Relaxed crystal structures

NiHf2O5 (Cmcm), relaxed in r2SCAN+U:
{"group": "Cmcm", "cell": {"a": 3.483, "b": 5.882, "c": 17.841}, "sites": [["Ni", "4c", 0, 0.0069, 0.25], ["Hf", "8f", 0, 0.3354, 0.5836], ["O", "4c", 0, 0.3486, 0.25], ["O", "8f", 0, 0.0013, 0.6296], ["O", "8f", 0, 0.3298, 0.0387]]}

NiHf2O5 (Cmcm), relaxed in r2SCAN+U:
{"group": "Cmcm", "cell": {"a": 3.997, "b": 10.193, "c": 10.331}, "sites": [["Ni", "4c", 0, 0.1864, 0.25], ["Hf", "8f", 0, 0.1385, 0.5692], ["O", "4c", 0, 0.766, 0.25], ["O", "8f", 0, 0.0494, 0.114], ["O", "8f", 0, 0.3088, 0.0666]]}

NiHf2O5 (P21/c), relaxed in r2SCAN+U:
{"group": "P2_1/c", "cell": {"a": 25.207, "b": 5.331, "c": 5.22, "beta": 94.79}, "sites": [["Ni", "4e", 0.0514, 0.1211, 0.1077], ["Ni", "4e", 0.0487, 0.6176, 0.086], ["Hf", "4e", 0.1567, 0.0387, 0.8377], ["Hf", "4e", 0.2461, 0.9564, 0.3827], ["Hf", "4e", 0.3563, 0.0432, 0.7614], ["Hf", "4e", 0.445, 0.9568, 0.3101], ["O", "4e", 0.0018, 0.1295, 0.7606], ["O", "4e", 0.1105, 0.3513, 0.9864], ["O", "4e", 0.0913, 0.8679, 0.9243], ["O", "4e", 0.1922, 0.7501, 0.1001], ["O", "4e", 0.2103, 0.2313, 0.1146], ["O", "4e", 0.2865, 0.6531, 0.2457], ["O", "4e", 0.316, 0.3456, 0.8992], ["O", "4e", 0.3902, 0.7601, 0.02], ["O", "4e", 0.4111, 0.2395, 0.051], ["O", "4e", 0.4849, 0.6526, 0.1734]]}

NiHf2O5 (P21/c), relaxed in r2SCAN+U:
{"group": "P2_1/c", "cell": {"a": 24.6, "b": 5.818, "c": 5.26, "beta": 92.71}, "sites": [["Ni", "4e", 0.0496, 0.1188, 0.9195], ["Ni", "4e", 0.0494, 0.6283, 0.9382], ["Hf", "4e", 0.1519, 0.0743, 0.2779], ["Hf", "4e", 0.2497, 0.5775, 0.3028], ["Hf", "4e", 0.3483, 0.0796, 0.3225], ["Hf", "4e", 0.4468, 0.581, 0.3418], ["O", "4e", 0.0009, 0.1259, 0.2485], ["O", "4e", 0.1019, 0.1452, 0.5848], ["O", "4e", 0.0939, 0.624, 0.6203], ["O", "4e", 0.1952, 0.1389, 0.9566], ["O", "4e", 0.205, 0.642, 0.9653], ["O", "4e", 0.2942, 0.6394, 0.6427], ["O", "4e", 0.3037, 0.1395, 0.644], ["O", "4e", 0.3928, 0.1391, 0.0055], ["O", "4e", 0.4032, 0.6365, 0.0009], ["O", "4e", 0.4927, 0.6537, 0.6777]]}

NiHf2O5 (P-1), relaxed in r2SCAN+U:
{"group": "P-1", "cell": {"a": 8.217, "b": 5.217, "c": 5.624, "alpha": 89.64, "beta": 57.36, "gamma": 71.2}, "sites": [["Hf", "1a", 0, 0, 0], ["Hf", "1g", 0, 0.5, 0.5], ["Ni", "2i", 0.3781, 0.8084, 0.0651], ["Hf", "2i", 0.3717, 0.3185, 0.5627], ["O", "2i", 0.9091, 0.3747, 0.2535], ["O", "2i", 0.0932, 0.7764, 0.2365], ["O", "2i", 0.3091, 0.1971, 0.2719], ["O", "2i", 0.5008, 0.5551, 0.2576], ["O", "2i", 0.6867, 1.0056, 0.2434]]}

NiHf2O5 (Cc), relaxed in r2SCAN+U:
{"group": "Cc", "cell": {"a": 13.089, "b": 5.131, "c": 5.691, "beta": 102.33}, "sites": [["Ni", "4a", 0, 0.2455, 0], ["Hf", "4a", 0.1213, 0.2485, 0.621], ["Hf", "4a", 0.3228, 0.2509, 0.0761], ["O", "4a", 0.062, 0.0561, 0.3145], ["O", "4a", 0.1605, 0.4039, 0.9895], ["O", "4a", 0.2626, 0.0769, 0.7341], ["O", "4a", 0.3586, 0.4247, 0.4029], ["O", "4a", 0.4714, 0.0961, 0.1425]]}

NiHf2O5 (P-1), relaxed in r2SCAN+U:
{"group": "P-1", "cell": {"a": 24.456, "b": 5.833, "c": 5.226, "alpha": 89.86, "beta": 91.67, "gamma": 92.55}, "sites": [["Ni", "1a", 0, 0, 0], ["Ni", "1c", 0, 0.5, 0], ["Ni", "2i", -0.0022, 0.2536, 0.5127], ["Ni", "2i", 0.0951, 0.0067, 0.6827], ["Ni", "2i", 0.104, 0.5483, 0.6914], ["Hf", "2i", 0.103, 0.2692, 0.1952], ["Hf", "2i", 0.2075, 0.106, 0.7108], ["Hf", "2i", 0.1967, 0.762, 0.2115], ["Hf", "2i", 0.3015, 0.2898, 0.2244], ["Hf", "2i", 0.3008, 0.6354, 0.7202], ["Hf", "2i", 0.4009, 0.1551, 0.737], ["Hf", "2i", 0.4002, 0.8069, 0.2364], ["Hf", "2i", 0.5, 0.3257, 0.2506], ["O", "2i", 0.0483, 0.0202, 0.3451], ["O", "2i", 0.0513, 0.2607, 0.8558], ["O", "2i", 0.0501, 0.497, 0.3491], ["O", "2i", 0.0461, 0.7568, 0.8202], ["O", "2i", 0.1531, 0.0349, 0.0129], ["O", "2i", 0.1447, 0.282, 0.5432], ["O", "2i", 0.1476, 0.5313, 0.0344], ["O", "2i", 0.1547, 0.8149, 0.5337], ["O", "2i", 0.2463, 0.0581, 0.377], ["O", "2i", 0.2576, 0.3419, 0.8867], ["O", "2i", 0.2547, 0.5593, 0.388], ["O", "2i", 0.2467, 0.837, 0.8887], ["O", "2i", 0.3559, 0.0832, 0.0606], ["O", "2i", 0.3462, 0.3617, 0.5593], ["O", "2i", 0.3459, 0.5811, 0.059], ["O", "2i", 0.3553, 0.8639, 0.5603], ["O", "2i", 0.4456, 0.0985, 0.4128], ["O", "2i", 0.4552, 0.3818, 0.914], ["O", "2i", 0.455, 0.6006, 0.4139], ["O", "2i", 0.4454, 0.8797, 0.9125]]}

NiHf2O5 (C2/m), relaxed in r2SCAN+U:
{"group": "C2/m", "cell": {"a": 121.005, "b": 3.187, "c": 4.931, "beta": 90.22}, "sites": [["Ni", "2a", 0, 0, 0], ["Ni", "2d", 0, 0.5, 0.5], ["Ni", "4i", 0.0199, 0, 0.6747], ["Ni", "4i", 0.5198, 0, 0.1751], ["Ni", "4i", 0.04, 0, 0.3545], ["Ni", "4i", 0.5394, 0, 0.8456], ["Hf", "4i", 0.0602, 0, -0.0148], ["Hf", "4i", 0.5798, 0, 0.4952], ["Hf", "4i", 0.0996, 0, -0.0029], ["Hf", "4i", 0.6194, 0, 0.4998], ["Hf", "4i", 0.1393, 0, 0.0017], ["Hf", "4i", 0.6591, 0, 0.5037], ["Hf", "4i", 0.1789, 0, 0.0056], ["Hf", "4i", 0.6988, 0, 0.5079], ["Hf", "4i", 0.2186, 0, 0.0103], ["Hf", "4i", 0.7383, 0, 0.5146], ["O", "4i", 0.0099, 0, 0.3381], ["O", "4i", 0.51, 0, 0.8368], ["O", "4i", 0.0297, 0, 0.0186], ["O", "4i", 0.5298, 0, 0.5063], ["O", "4i", 0.0483, 0, 0.6982], ["O", "4i", 0.5506, 0, 0.1681], ["O", "4i", 0.5684, 0, 0.8175], ["O", "4i", 0.0715, 0, 0.3158], ["O", "4i", 0.0878, 0, 0.6865], ["O", "4i", 0.5916, 0, 0.1875], ["O", "4i", 0.6076, 0, 0.8083], ["O", "4i", 0.1115, 0, 0.308], ["O", "4i", 0.1273, 0, 0.6925], ["O", "4i", 0.6314, 0, 0.1931], ["O", "4i", 0.6472, 0, 0.8104], ["O", "4i", 0.1512, 0, 0.3107], ["O", "4i", 0.167, 0, 0.6967], ["O", "4i", 0.6711, 0, 0.1972], ["O", "4i", 0.6868, 0, 0.8138], ["O", "4i", 0.1909, 0, 0.3137], ["O", "4i", 0.2067, 0, 0.7002], ["O", "4i", 0.7108, 0, 0.2025], ["O", "4i", 0.7264, 0, 0.8163], ["O", "4i", 0.2309, 0, 0.3052], ["O", "4i", 0.2465, 0, 0.6936]]}

NiHf2O5 (Pc), relaxed in r2SCAN+U:
{"group": "Pc", "cell": {"a": 24.635, "b": 5.81, "c": 5.209, "beta": 94.19}, "sites": [["Ni", "2a", 0.049, 0.8735, 0.925], ["Ni", "2a", 0.0501, 0.3748, 0.9412], ["Ni", "2a", 0.9545, 0.3773, 0.5627], ["Ni", "2a", 0.9451, 0.8711, 0.5646], ["Hf", "2a", 0.1525, 0.8224, 0.2933], ["Hf", "2a", 0.2509, 0.3243, 0.3297], ["Hf", "2a", 0.3502, 0.8241, 0.3641], ["Hf", "2a", 0.4495, 0.324, 0.3984], ["Hf", "2a", 0.5488, 0.824, 0.4327], ["Hf", "2a", 0.648, 0.3241, 0.4672], ["Hf", "2a", 0.7473, 0.8236, 0.5021], ["Hf", "2a", 0.8456, 0.3205, 0.5334], ["O", "2a", -0.0005, 0.8759, 0.251], ["O", "2a", 0.0001, 0.3721, 0.2454], ["O", "2a", 0.1027, 0.8948, 0.5963], ["O", "2a", 0.0941, 0.3729, 0.6258], ["O", "2a", 0.1963, 0.8909, 0.9779], ["O", "2a", 0.206, 0.3937, 0.9867], ["O", "2a", 0.2958, 0.3912, 0.6752], ["O", "2a", 0.3055, 0.8917, 0.6779], ["O", "2a", 0.3951, 0.8916, 0.0502], ["O", "2a", 0.4048, 0.3916, 0.0534], ["O", "2a", 0.4944, 0.3916, 0.7433], ["O", "2a", 0.5041, 0.8916, 0.7469], ["O", "2a", 0.5937, 0.8917, 0.1191], ["O", "2a", 0.6033, 0.3915, 0.1219], ["O", "2a", 0.693, 0.3919, 0.8115], ["O", "2a", 0.7028, 0.8909, 0.8168], ["O", "2a", 0.7926, 0.8958, 0.1917], ["O", "2a", 0.8022, 0.3922, 0.1856], ["O", "2a", 0.8976, 0.3931, 0.8604], ["O", "2a", 0.9041, 0.8681, 0.8931]]}

NiHf2O5 (P-1), relaxed in r2SCAN+U:
{"group": "P-1", "cell": {"a": 25.296, "b": 5.125, "c": 5.437, "alpha": 90.01, "beta": 92.49, "gamma": 93.8}, "sites": [["Ni", "2i", 0.0458, 0.9463, 0.8802], ["Ni", "2i", 0.0537, 0.9275, 0.3882], ["Ni", "2i", 0.0508, 0.4368, 0.1283], ["Ni", "2i", 0.0492, 0.4412, 0.6405], ["Hf", "2i", 0.1548, 0.9207, 0.9225], ["Hf", "2i", 0.1543, 0.354, 0.4224], ["Hf", "2i", 0.2453, 0.876, 0.4444], ["Hf", "2i", 0.2453, 0.4575, 0.9442], ["Hf", "2i", 0.3552, 0.9943, 0.7956], ["Hf", "2i", 0.3552, 0.411, 0.2956], ["Hf", "2i", 0.4451, 0.9398, 0.3236], ["Hf", "2i", 0.4451, 0.5243, 0.8236], ["O", "2i", 0.0008, 0.7496, 0.1275], ["O", "2i", -0.0025, 0.7587, 0.6223], ["O", "2i", 0.1045, 0.1261, 0.1467], ["O", "2i", 0.1045, 0.1243, 0.6477], ["O", "2i", 0.0958, 0.6019, 0.3947], ["O", "2i", 0.0934, 0.6526, 0.8921], ["O", "2i", 0.1916, 0.6523, 0.1637], ["O", "2i", 0.1918, 0.6457, 0.6651], ["O", "2i", 0.2082, 0.1521, 0.1986], ["O", "2i", 0.2082, 0.1574, 0.698], ["O", "2i", 0.2885, 0.6179, 0.2645], ["O", "2i", 0.2886, 0.7438, 0.7645], ["O", "2i", 0.3121, 0.2504, 0.9747], ["O", "2i", 0.312, 0.1266, 0.4747], ["O", "2i", 0.39, 0.7191, 0.0376], ["O", "2i", 0.39, 0.709, 0.5375], ["O", "2i", 0.4102, 0.2151, 0.0812], ["O", "2i", 0.4102, 0.2262, 0.5811], ["O", "2i", 0.4877, 0.6802, 0.147], ["O", "2i", 0.4876, 0.8118, 0.647]]}

NiHf2O5 (P-1), relaxed in r2SCAN+U:
{"group": "P-1", "cell": {"a": 25.251, "b": 5.126, "c": 5.44, "alpha": 90.01, "beta": 89.39, "gamma": 88.05}, "sites": [["Ni", "2i", 0.0463, 0.1715, 0.9971], ["Ni", "2i", 0.0536, 0.1501, 0.4977], ["Ni", "2i", 0.0507, 0.662, 0.2442], ["Ni", "2i", 0.0502, 0.6634, 0.7508], ["Hf", "2i", 0.1551, 0.0911, 0.009], ["Hf", "2i", 0.1546, 0.5253, 0.5085], ["Hf", "2i", 0.2455, 0.002, 0.508], ["Hf", "2i", 0.2456, 0.5834, 0.0077], ["Hf", "2i", 0.3553, 0.066, 0.8318], ["Hf", "2i", 0.3553, 0.4826, 0.3318], ["Hf", "2i", 0.4451, 0.967, 0.3373], ["Hf", "2i", 0.4451, 0.5514, 0.8373], ["O", "2i", 0.0001, 0.0001, 0.2544], ["O", "1c", 0, 0.5, 0], ["O", "1g", 0, 0.5, 0.5], ["O", "2i", 0.1047, 0.3228, 0.2456], ["O", "2i", 0.1044, 0.32, 0.7457], ["O", "2i", 0.0968, 0.8042, 0.4952], ["O", "2i", 0.0939, 0.8536, 0.9951], ["O", "2i", 0.1921, 0.805, 0.2403], ["O", "2i", 0.1921, 0.7981, 0.7421], ["O", "2i", 0.2084, 0.2965, 0.2716], ["O", "2i", 0.2084, 0.3017, 0.771], ["O", "2i", 0.2887, 0.7225, 0.3173], ["O", "2i", 0.2888, 0.8484, 0.8172], ["O", "2i", 0.3122, 0.3432, 0.0216], ["O", "2i", 0.3122, 0.2198, 0.5217], ["O", "2i", 0.3901, 0.7735, 0.0648], ["O", "2i", 0.3901, 0.7634, 0.5647], ["O", "2i", 0.4103, 0.2595, 0.1037], ["O", "2i", 0.4103, 0.2707, 0.6037], ["O", "2i", 0.4877, 0.6862, 0.1501], ["O", "2i", 0.4876, 0.818, 0.6501]]}
